Relaxed structures: P63mc InN(11-20) on Pna21 BiInO3(110)

2 cells of InN(11-20) on 1 of BiInO3(110), with [1-10-1] along [1-10]; the film is strained by +2.1% and −4.8% in the plane and +1.8% along its normal. The learned potential PET-MAD placed the film on the substrate, for up to three pairs of terminations. DFT then relaxed up to 6 Å on each side of the interface, with the rest of the substrate held and the rest of the film rigid, and the same atoms of each slab alone.

The strained slab of P63mc InN(11-20) alone (52 In and 52 N atoms), relaxed in r2SCAN+rVV10:
104
Lattice="8.1991 0 0 0 8.3225 0 0 0 35.84" pbc="T T F"
N 4.76 0.135 7.081
N 0.111 0.716 7.084
N 0.66 4.296 7.081
N 4.211 4.878 7.084
In 6.361 1.414 7.304
In 1.358 2.346 7.303
In 2.262 5.576 7.304
In 5.457 6.508 7.303
In 3.621 0.258 8.889
N 2.763 2.212 8.919
N 6.248 2.829 8.918
In 4.315 3.724 8.887
In 7.72 4.42 8.889
N 6.863 6.373 8.919
N 2.149 6.991 8.918
In 0.215 7.885 8.887
N 4.804 0.125 10.713
N 0.096 0.746 10.715
In 6.349 1.648 10.734
In 1.583 2.326 10.733
N 0.705 4.286 10.713
N 4.196 4.907 10.715
In 2.249 5.809 10.734
In 5.683 6.487 10.733
In 3.648 0.243 12.518
N 2.768 2.201 12.518
N 6.24 2.84 12.517
In 4.299 3.742 12.517
In 7.747 4.405 12.518
N 6.867 6.362 12.518
N 2.14 7.001 12.517
In 0.2 7.904 12.517
N 4.818 0.12 14.319
N 0.091 0.759 14.319
In 6.349 1.662 14.318
In 1.598 2.324 14.319
N 0.718 4.281 14.319
N 4.19 4.921 14.319
In 2.25 5.823 14.318
In 5.697 6.485 14.319
In 3.648 0.243 16.12
N 2.768 2.201 16.12
N 6.24 2.84 16.12
In 4.299 3.742 16.12
In 7.747 4.405 16.12
N 6.867 6.362 16.12
N 2.14 7.001 16.12
In 0.2 7.904 16.12
N 4.818 0.12 17.921
N 0.091 0.759 17.921
In 6.349 1.662 17.921
In 1.598 2.324 17.921
N 0.718 4.281 17.921
N 4.19 4.921 17.921
In 2.25 5.823 17.921
In 5.697 6.485 17.921
In 3.648 0.243 19.722
N 2.768 2.201 19.722
N 6.24 2.84 19.722
In 4.299 3.742 19.722
In 7.747 4.405 19.722
N 6.867 6.362 19.722
N 2.14 7.001 19.722
In 0.2 7.904 19.722
N 4.818 0.12 21.523
N 0.091 0.759 21.523
In 6.349 1.662 21.523
In 1.598 2.324 21.523
N 0.718 4.281 21.523
N 4.19 4.921 21.523
In 2.25 5.823 21.523
In 5.697 6.485 21.523
In 3.648 0.243 23.325
N 2.768 2.201 23.325
N 6.24 2.84 23.324
In 4.299 3.742 23.324
In 7.747 4.405 23.325
N 6.867 6.362 23.325
N 2.14 7.001 23.324
In 0.2 7.904 23.324
N 4.802 0.124 25.133
N 0.097 0.744 25.132
In 6.351 1.645 25.098
In 1.582 2.328 25.1
N 0.703 4.285 25.133
N 4.196 4.905 25.132
In 2.251 5.806 25.098
In 5.682 6.489 25.1
N 2.76 2.217 26.92
N 6.256 2.824 26.921
N 6.86 6.378 26.92
N 2.157 6.986 26.921
In 3.619 0.267 26.955
In 4.325 3.718 26.954
In 7.718 4.428 26.955
In 0.226 7.879 26.954
In 6.379 1.399 28.514
In 1.341 2.358 28.513
In 2.279 5.56 28.514
In 5.441 6.519 28.513
N 4.766 0.147 28.759
N 0.126 0.716 28.757
N 0.667 4.308 28.759
N 4.226 4.877 28.757

The interface (20 Bi, 72 In, 52 N and 60 O atoms), relaxed in r2SCAN+rVV10:
204
Lattice="8.1991 0 0 0 8.3225 0 0 0 57.6" pbc="T T F"
O 3.09 5.416 6.835
Bi 1.261 4.362 6.85
O 2.349 2.658 7.022
Bi 4.95 4.159 7.152
O 7.081 3.834 8.054
O 5.376 6.034 8.054
O 5.213 1.299 8.594
In 3.099 1.834 8.762
O 1.119 5.329 8.839
In 3.251 6.17 8.808
In 7.194 1.912 8.907
O 2.621 8.103 8.852
O 3.977 3.887 9.049
In 7.242 5.916 8.97
O 7.491 7.995 9.415
O 0.988 1.921 9.589
Bi 5.25 0.14 10.572
Bi 1.196 8.311 10.574
O 3.462 1.424 10.95
O 6.447 1.985 10.94
O 6.73 5.253 10.905
O 3.694 6.002 10.893
Bi 4.791 4.104 11.163
Bi 0.742 4.079 11.294
O 0.891 6.053 12.219
O 2.623 3.877 12.41
O 0.854 1.204 12.557
O 6.38 8.034 12.687
In 2.922 1.855 12.964
In 7.024 1.855 12.967
In 2.926 6.017 12.965
In 7.023 6.017 12.963
O 7.666 3.872 13.243
O 4.994 5.366 13.372
O 3.162 8.034 13.623
O 4.948 1.941 13.685
Bi 1.009 8.309 14.776
Bi 5.099 8.309 14.765
O 2.078 1.941 14.992
O 2.394 5.366 14.965
O 7.619 6.102 15.029
O 7.304 1.204 15.056
Bi 0.489 4.148 15.245
Bi 4.598 4.148 15.256
O 4.749 6.102 16.336
O 6.535 3.872 16.398
O 4.703 1.204 16.649
O 2.031 8.034 16.779
In 2.675 1.855 17.058
In 6.772 1.855 17.056
In 2.673 6.017 17.055
In 6.776 6.017 17.057
O 3.317 3.872 17.335
O 0.645 5.366 17.464
O 7.012 8.034 17.715
O 0.599 1.941 17.777
Bi 0.75 8.309 18.857
Bi 4.859 8.309 18.867
O 2.954 1.204 19.148
O 5.928 1.941 19.084
O 6.244 5.366 19.057
O 3.27 6.102 19.121
Bi 0.249 4.148 19.348
Bi 4.339 4.148 19.337
O 0.4 6.102 20.428
O 2.186 3.872 20.49
O 0.354 1.204 20.741
O 5.881 8.034 20.87
In 2.422 1.855 21.148
In 2.426 6.017 21.149
In 6.523 6.017 21.146
In 6.525 1.855 21.151
O 7.167 3.872 21.426
O 4.495 5.366 21.556
O 4.442 1.92 21.841
O 2.634 8.047 21.801
Bi 4.591 0.06 22.958
Bi 0.615 8.3 22.968
O 1.821 5.432 23.137
O 6.774 1.164 23.188
O 1.566 1.955 23.158
O 7.146 6.08 23.183
Bi 0.032 4.117 23.344
Bi 4.107 4.123 23.606
O 6.083 3.916 24.708
O 4.269 6.067 24.692
O 4.26 1.438 24.795
O 1.756 8.032 24.932
In 6.321 1.836 25.147
In 6.33 6.06 25.136
In 2.136 1.914 25.294
O 2.654 3.891 25.317
In 2.093 5.884 25.324
O 0.047 1.871 25.851
O 0.036 5.982 25.977
O 6.367 8.058 26.026
Bi 0.255 8.096 26.843
Bi 3.98 8.005 27.012
O 2.497 1.217 27.346
O 2.536 6.446 27.371
In 2.31 2.47 29.036
N 4.271 3.298 29.108
N 0.714 3.812 29.099
In 1.542 5.723 29.081
N 4.868 8.059 29.091
N 0.084 7.322 29.176
In 5.581 1.762 29.387
In 6.378 6.588 29.417
In 0.29 0.241 30.91
N 2.201 1.181 30.853
In 7.848 3.727 30.898
In 4.295 4.399 30.92
N 2.787 5.947 30.879
In 3.615 7.899 30.914
N 6.95 1.758 30.973
N 6.264 5.244 31.006
In 2.29 2.307 32.707
N 4.228 3.216 32.738
N 0.771 3.852 32.742
In 1.645 5.809 32.714
N 0.15 7.387 32.726
N 4.85 8.018 32.694
In 5.727 1.66 32.755
In 6.4 6.496 32.764
In 0.25 0.234 34.524
N 2.19 1.136 34.524
N 6.917 1.775 34.525
In 7.797 3.732 34.525
In 4.349 4.395 34.524
N 6.29 5.297 34.524
N 2.818 5.936 34.525
In 3.697 7.894 34.525
In 5.747 1.652 36.326
In 2.299 2.314 36.325
N 4.24 3.216 36.326
N 0.768 3.856 36.326
In 1.648 5.813 36.326
In 6.399 6.476 36.325
N 0.141 7.378 36.326
N 4.867 8.017 36.326
In 0.25 0.234 38.127
N 2.19 1.136 38.127
N 6.917 1.775 38.127
In 7.797 3.732 38.127
In 4.349 4.395 38.127
N 6.29 5.297 38.127
N 2.818 5.936 38.127
In 3.697 7.894 38.127
In 5.747 1.652 39.928
In 2.299 2.314 39.928
N 4.24 3.216 39.928
N 0.768 3.856 39.928
In 1.648 5.813 39.928
In 6.399 6.476 39.928
N 0.141 7.378 39.928
N 4.867 8.017 39.928
In 0.25 0.234 41.729
N 2.19 1.136 41.729
N 6.917 1.775 41.729
In 7.797 3.732 41.729
In 4.349 4.395 41.729
N 6.29 5.297 41.729
N 2.818 5.936 41.729
In 3.697 7.894 41.729
In 5.747 1.652 43.53
In 2.299 2.314 43.53
N 4.24 3.216 43.53
N 0.768 3.856 43.53
In 1.648 5.813 43.53
In 6.399 6.476 43.53
N 0.141 7.378 43.53
N 4.867 8.017 43.53
In 0.25 0.234 45.331
N 2.19 1.136 45.331
N 6.917 1.775 45.331
In 7.797 3.732 45.332
In 4.349 4.395 45.331
N 6.29 5.297 45.331
N 2.818 5.936 45.331
In 3.697 7.894 45.332
In 5.731 1.648 47.107
In 2.301 2.331 47.105
N 4.246 3.232 47.139
N 0.752 3.852 47.14
In 1.632 5.809 47.107
In 6.401 6.492 47.105
N 0.147 7.393 47.139
N 4.852 8.013 47.14
N 2.207 1.152 48.928
N 6.91 1.759 48.927
N 6.306 5.313 48.928
N 2.81 5.92 48.927
In 0.276 0.258 48.961
In 7.768 3.709 48.962
In 4.375 4.42 48.961
In 3.668 7.87 48.962
In 5.49 1.618 50.52
In 2.329 2.577 50.521
In 1.391 5.779 50.52
In 6.428 6.738 50.521
N 4.275 3.26 50.764
N 0.717 3.829 50.766
N 0.176 7.421 50.764
N 4.816 7.99 50.766

The interface (20 Bi, 72 In, 52 N and 60 O atoms), relaxed in r2SCAN+rVV10:
204
Lattice="8.1991 0 0 0 8.3225 0 0 0 57.6" pbc="T T F"
Bi 1.804 0.416 6.639
O 8.114 0.907 7.141
O 2.711 2.173 7.112
Bi 5.139 3.819 7.585
O 5.202 5.979 8.349
O 7.079 3.942 8.423
O 5.282 1.857 8.601
O 2.564 8.061 8.611
In 7.414 1.817 8.858
In 3.12 1.898 9.127
In 7.22 5.972 9.119
In 3.18 6.12 9.161
O 3.714 3.993 9.289
O 1.121 5.635 9.573
O 7.459 8 9.784
O 1.075 1.941 9.897
Bi 5.439 0.095 10.892
Bi 1.204 8.309 10.89
O 6.498 1.951 11.127
O 6.731 5.35 11.12
O 3.477 1.27 11.16
O 3.807 6.123 11.185
Bi 0.74 4.209 11.311
Bi 4.824 4.16 11.388
O 2.684 3.883 12.5
O 0.893 6.141 12.482
O 0.854 1.204 12.759
O 6.38 8.034 12.888
In 2.922 1.855 13.166
In 7.024 1.855 13.168
In 2.926 6.017 13.167
In 7.023 6.017 13.164
O 7.666 3.872 13.444
O 4.994 5.366 13.574
O 3.162 8.034 13.825
O 4.948 1.941 13.887
Bi 1.009 8.309 14.977
Bi 5.099 8.309 14.967
O 2.078 1.941 15.194
O 2.394 5.366 15.167
O 7.619 6.102 15.231
O 7.304 1.204 15.258
Bi 0.489 4.148 15.447
Bi 4.598 4.148 15.458
O 4.749 6.102 16.538
O 6.535 3.872 16.599
O 4.703 1.204 16.851
O 2.031 8.034 16.98
In 2.675 1.855 17.26
In 6.772 1.855 17.258
In 2.673 6.017 17.256
In 6.776 6.017 17.259
O 3.317 3.872 17.536
O 0.645 5.366 17.666
O 7.012 8.034 17.917
O 0.599 1.941 17.979
Bi 0.75 8.309 19.059
Bi 4.859 8.309 19.069
O 2.954 1.204 19.349
O 5.928 1.941 19.286
O 6.244 5.366 19.259
O 3.27 6.102 19.323
Bi 0.249 4.148 19.55
Bi 4.339 4.148 19.539
O 0.4 6.102 20.63
O 2.186 3.872 20.692
O 0.354 1.204 20.943
O 5.881 8.034 21.072
In 2.422 1.855 21.349
In 6.523 6.017 21.348
In 6.525 1.855 21.352
In 2.426 6.017 21.351
O 7.167 3.872 21.628
O 4.495 5.366 21.757
O 4.449 1.93 22.028
O 2.637 8.047 22.001
Bi 0.565 8.268 23.109
Bi 4.595 0.078 23.207
O 1.485 1.968 23.279
O 1.797 5.46 23.345
O 6.788 1.179 23.411
O 7.028 6.085 23.45
Bi 8.152 4.215 23.598
Bi 4.18 4.159 23.708
O 4.252 6.048 24.802
O 4.27 1.525 24.924
O 6.086 3.902 24.945
O 1.764 8.104 25.033
In 2.17 1.859 25.269
In 6.387 1.843 25.388
O 2.646 3.87 25.534
In 2.15 6.045 25.467
In 6.243 6.148 25.592
O 0.092 6.136 26.147
O 0.209 1.87 26.179
O 6.504 8.236 26.264
Bi 0.232 8.142 27.148
Bi 4.058 4.122 27.4
O 2.669 5.739 27.514
O 5.5 5.669 27.523
N 7.299 7.953 29.245
N 3.739 0.251 29.258
N 7.891 4.362 29.309
In 1.568 5.238 29.251
In 6.509 5.928 29.305
N 3.146 3.761 29.413
In 5.682 0.932 29.453
In 2.446 1.804 29.607
N 1.723 6.479 31.046
In 3.657 7.358 31.045
N 5.844 2.316 31.089
In 7.778 3.264 31.079
N 5.23 5.879 31.069
In 0.232 8.033 31.087
N 1.057 1.681 31.166
In 4.391 3.92 31.154
N 3.778 0.227 32.881
In 5.721 1.138 32.907
In 2.292 1.804 32.937
N 3.149 3.776 32.9
N 7.871 4.413 32.919
In 1.613 5.32 32.876
In 6.377 5.98 32.9
N 7.255 7.934 32.889
N 1.098 1.687 34.696
N 5.825 2.326 34.696
In 7.766 3.229 34.695
In 4.318 3.891 34.696
N 5.197 5.848 34.696
N 1.725 6.488 34.696
In 3.666 7.39 34.695
In 0.218 8.052 34.696
N 3.775 0.246 36.497
In 5.716 1.148 36.497
In 2.268 1.81 36.497
N 3.148 3.768 36.497
N 7.875 4.407 36.497
In 1.616 5.309 36.497
In 6.367 5.972 36.497
N 7.247 7.929 36.497
N 1.098 1.687 38.298
N 5.825 2.326 38.298
In 7.766 3.229 38.298
In 4.318 3.891 38.298
N 5.197 5.848 38.298
N 1.725 6.488 38.298
In 3.666 7.39 38.298
In 0.218 8.052 38.298
N 3.775 0.246 40.099
In 5.716 1.148 40.099
In 2.268 1.81 40.099
N 3.148 3.768 40.099
N 7.875 4.407 40.099
In 1.616 5.309 40.099
In 6.367 5.972 40.099
N 7.247 7.929 40.099
N 1.098 1.687 41.9
N 5.825 2.326 41.9
In 7.766 3.229 41.9
In 4.318 3.891 41.9
N 5.197 5.848 41.9
N 1.725 6.488 41.9
In 3.666 7.39 41.9
In 0.218 8.052 41.9
N 3.775 0.246 43.701
In 5.716 1.148 43.701
In 2.268 1.81 43.702
N 3.148 3.768 43.702
N 7.875 4.407 43.701
In 1.616 5.309 43.701
In 6.367 5.972 43.702
N 7.247 7.929 43.702
N 1.098 1.687 45.503
N 5.825 2.326 45.502
In 7.766 3.229 45.502
In 4.318 3.891 45.503
N 5.197 5.848 45.503
N 1.725 6.488 45.502
In 3.666 7.39 45.502
In 0.218 8.052 45.503
N 3.769 0.23 47.31
In 5.714 1.132 47.276
In 2.284 1.814 47.279
N 3.163 3.772 47.312
N 7.868 4.392 47.31
In 1.614 5.293 47.276
In 6.383 5.975 47.279
N 7.263 7.933 47.312
N 1.105 1.704 49.098
N 5.808 2.311 49.099
In 7.739 3.204 49.132
In 4.347 3.915 49.133
N 5.205 5.865 49.098
N 1.709 6.472 49.099
In 3.64 7.365 49.132
In 0.247 8.076 49.133
In 5.686 0.885 50.692
In 2.525 1.844 50.691
In 1.587 5.046 50.692
In 6.624 6.005 50.691
N 3.74 0.202 50.935
N 3.199 3.795 50.937
N 7.839 4.363 50.935
N 7.298 7.956 50.937
